Relaxed crystal structures

Sr2LaFe3O9 (P-3c1), relaxed in r2SCAN+U:
{"group": "P-3c1", "cell": {"a": 5.502, "c": 13.326}, "sites": [["La", "2a", 0, 0, 0.25], ["Sr", "4d", "1/3", "2/3", 0.9185], ["Fe", "2b", 0, 0, 0], ["Fe", "4d", "1/3", "2/3", 0.1676], ["O", "6f", 0.5456, 0, 0.25], ["O", "12g", 0.1914, 0.3222, 0.5835]]}

Ac2FeCrO6 (R-3), relaxed in r2SCAN+U:
{"group": "R-3", "cell": {"a": 5.63, "c": 13.671}, "sites": [["Ac", "6c", 0, 0, 0.2501], ["Fe", "3a", 0, 0, 0], ["Cr", "3b", 0, 0, 0.5], ["O", "18f", 0.2049, 0.3311, 0.5828]]}

Ac2FeCrO6 (R-3), relaxed in r2SCANh:
{"group": "R-3", "cell": {"a": 5.609, "c": 13.629}, "sites": [["Ac", "6c", 0, 0, 0.2501], ["Fe", "3a", 0, 0, 0], ["Cr", "3b", 0, 0, 0.5], ["O", "18f", 0.2032, 0.3305, 0.5827]]}

Ba2FeMoO6 (I4/mmm), relaxed in r2SCAN+U:
{"group": "I4/mmm", "cell": {"a": 5.814, "c": 7.99}, "sites": [["Ba", "4d", 0, 0.5, 0.25], ["Fe", "2a", 0, 0, 0], ["Mo", "2b", 0, 0, 0.5], ["O", "4e", 0, 0, 0.2577], ["O", "8h", 0.2662, 0.2662, 0]]}

Bi5Mn3Fe3O18 (P1), relaxed in r2SCAN+U:
{"group": "P1", "cell": {"a": 9.492, "b": 9.455, "c": 5.463, "alpha": 106.45, "beta": 54.73, "gamma": 119.9}, "sites": [["Bi", "1a", 0.73, 0, 0.81], ["Bi", "1a", 0.0486, 0.6739, 0.8125], ["Bi", "1a", 0.3835, 0.3248, 0.8186], ["Bi", "1a", 0.5585, 0.6722, 0.3085], ["Bi", "1a", 0.8942, 0.3288, 0.3032], ["Fe", "1a", 0.0077, -0.0009, -0.0253], ["Fe", "1a", 0.3203, 0.6742, 0.0128], ["Fe", "1a", 0.6438, 0.3232, 0.0101], ["Mn", "1a", 0.4914, -0.0011, 0.4921], ["Mn", "1a", 0.8293, 0.6665, 0.4866], ["Mn", "1a", 0.1591, 0.33, 0.4958], ["O", "1a", 0.6219, 0.1492, 0.6944], ["O", "1a", 0.909, 0.7958, 0.7505], ["O", "1a", 0.2735, 0.4838, 0.7075], ["O", "1a", 0.2762, 0.0395, 0.7302], ["O", "1a", 0.6032, 0.7004, 0.6963], ["O", "1a", 0.9389, 0.3747, 0.7021], ["O", "1a", 0.3871, 0.8096, 0.7026], ["O", "1a", 0.709, 0.4695, 0.7011], ["O", "1a", 0.03, 0.1613, 0.7613], ["O", "1a", 0.4215, 0.8577, 0.2141], ["O", "1a", 0.7464, 0.5268, 0.2047], ["O", "1a", 0.0692, 0.1944, 0.2297], ["O", "1a", 0.724, 0.9581, 0.2207], ["O", "1a", 0.0523, 0.6249, 0.2271], ["O", "1a", 0.3884, 0.2991, 0.2155], ["O", "1a", 0.6307, 0.1732, 0.2128], ["O", "1a", 0.9496, 0.8343, 0.2134], ["O", "1a", 0.2866, 0.5058, 0.2122]]}

La2MnFeO6 (P21/c), relaxed in r2SCAN+U:
{"group": "P2_1/n", "cell": {"a": 5.593, "b": 5.663, "c": 7.714, "beta": 89.41}, "sites": [["La", "4e", 0.9915, 0.0377, 0.2496], ["Mn", "2b", 0.5, 0, 0], ["Fe", "2c", 0, 0.5, 0], ["O", "4e", 0.2811, 0.7068, 0.9587], ["O", "4e", 0.2124, 0.2129, 0.9604], ["O", "4e", 0.0748, 0.4839, 0.2581]]}

La8Mn3Fe4O24 (R-3), relaxed in r2SCAN+U:
{"group": "R-3", "cell": {"a": 11.124, "c": 13.314}, "sites": [["La", "6c", 0, 0, 0.2779], ["La", "18f", 0.496, 0.9969, 0.2453], ["Fe", "3a", 0, 0, 0], ["Fe", "9e", 0.5, 0, 0], ["Mn", "9d", 0.5, 0, 0.5], ["O", "18f", 0.8735, 0.8209, 0.5867], ["O", "18f", 0.3959, 0.8396, 0.5843], ["O", "18f", 0.8914, 0.3469, 0.589], ["O", "18f", 0.3848, 0.3323, 0.5729]]}

Ba2FeRuO6 (Fm-3m), relaxed in r2SCAN+U:
{"group": "Fm-3m", "cell": {"a": 8.026}, "sites": [["Ba", "8c", 0.25, 0.25, 0.25], ["Fe", "4a", 0, 0, 0], ["Ru", "4b", 0.5, 0.5, 0.5], ["O", "24e", 0.2544, 0, 0]]}

Bi2FeCrO6 (R3), relaxed in r2SCAN+U:
{"group": "R3", "cell": {"a": 5.555, "c": 13.757}, "sites": [["Bi", "3a", 0, 0, 0.275], ["Bi", "3a", 0, 0, 0.7784], ["Fe", "3a", 0, 0, 0.0015], ["Cr", "3a", 0, 0, 0.4952], ["O", "9b", 0.2438, 0.3488, 0.5655], ["O", "9b", 0.7774, 0.6872, 0.401]]}
